Relaxed point defects in Mg2MnP2O8 (P21/c)

Each is one defect in a periodic cell, named by the atoms that it adds and removes. Nearby atoms may have rearranged, and its site needn't be the most stable one. Unless it was free, the lattice is the bulk crystal's, which may come from another functional.

One O vacancy (Mg16Mn8O63P16), relaxed in r2SCAN+U:
103
Lattice="0.4656 8.4135 7.6883 -0.4656 8.4135 -7.6883 -8.7937 0 23.0704" pbc="T T T"
P -0.294 10.925 -2.253
O -0.214 3.533 -1.123
O -0.227 11.947 -1.095
O -1.017 6.672 -1.035
Mn -0.002 8.359 0.091
O -1.635 9.689 0.478
Mg -0.414 2.996 0.807
Mg -0.414 11.429 0.841
P -2.643 10.136 1.55
O -0.233 15.663 1.821
O -0.346 7.142 1.926
O -2.098 11.516 1.992
P 0.125 5.702 2.448
O -2.634 9.159 2.747
O -3.322 5.911 2.798
Mg -2.002 7.337 2.938
O -0.672 13.902 3.411
Mn -2.21 4.218 3.791
Mn -2.321 12.634 3.851
Mg -2.734 9.621 4.698
O -1.266 2.475 4.909
O -2.047 7.748 4.905
O -1.255 10.884 4.884
O -2.057 16.16 4.969
P 0.186 10.945 5.393
O -2.491 5.354 5.6
O -2.534 13.778 5.689
O -4.382 9.573 5.875
P -1.975 6.739 6.076
P -1.991 15.159 6.145
O -0.535 6.67 6.583
Mg -4.165 5.39 6.831
O -2.963 7.113 7.193
O -2.966 15.551 7.271
Mn -4.629 8.397 7.69
O -1.175 9.678 8.117
Mg -5.06 11.422 8.521
O -3.599 1.785 8.689
O -3.586 10.14 8.746
O -4.382 4.884 8.777
O -4.379 13.271 8.814
P -2.144 10.068 9.245
O -4.902 7.255 9.506
O -1.6 11.449 9.701
P -4.35 5.88 9.96
P -4.308 14.272 9.985
O -2.075 9.067 10.42
O -2.916 5.961 10.489
Mg -6.61 7.164 10.689
Mg -1.419 7.217 10.716
O -5.34 5.467 11.062
O -5.283 13.893 11.111
O -3.486 2.942 11.992
O -3.448 11.36 11.954
Mg -7.344 9.579 12.356
Mg -2.258 9.597 12.353
O -6.701 7.719 12.644
O -5.876 10.88 12.554
P -4.467 2.539 13.106
P -4.436 10.963 13.063
O -7.139 5.333 13.402
O -3.907 9.581 13.532
P -6.62 6.73 13.828
O -4.392 11.97 14.235
O -4.407 3.542 14.28
O -5.176 6.685 14.331
O -5.184 15.082 14.321
Mg -3.72 5.387 14.564
O -7.594 7.125 14.953
Mn -9.238 8.406 15.374
Mn -4.153 8.421 15.364
O -5.803 1.274 15.816
O -5.801 9.684 15.81
Mg -4.621 11.461 16.171
O -8.217 10.115 16.44
P -6.776 1.653 16.945
P -6.773 10.067 16.94
O -4.354 7.251 17.225
O -6.245 3.037 17.402
O -6.25 11.456 17.386
P -8.947 5.877 17.675
O -6.712 0.641 18.11
O -6.693 9.07 18.119
O -7.509 5.952 18.186
O -7.645 14.29 18.305
Mg -6.026 7.225 18.414
Mn -6.472 4.204 19.238
Mn -6.514 12.614 19.22
O -8.098 2.913 19.649
O -8.113 11.301 19.688
Mg -6.909 9.582 20.069
O -5.438 10.868 20.286
O -6.241 7.737 20.351
O -6.71 5.356 21.078
O -8.541 1.148 21.233
O -8.569 9.545 21.285
P -6.169 6.737 21.528
Mg -8.344 5.381 22.312
Mg -8.33 13.792 22.267
O -7.127 7.132 22.666
O -7.757 10.126 24.137
O -8.563 4.818 24.208
O -8.535 13.277 24.197
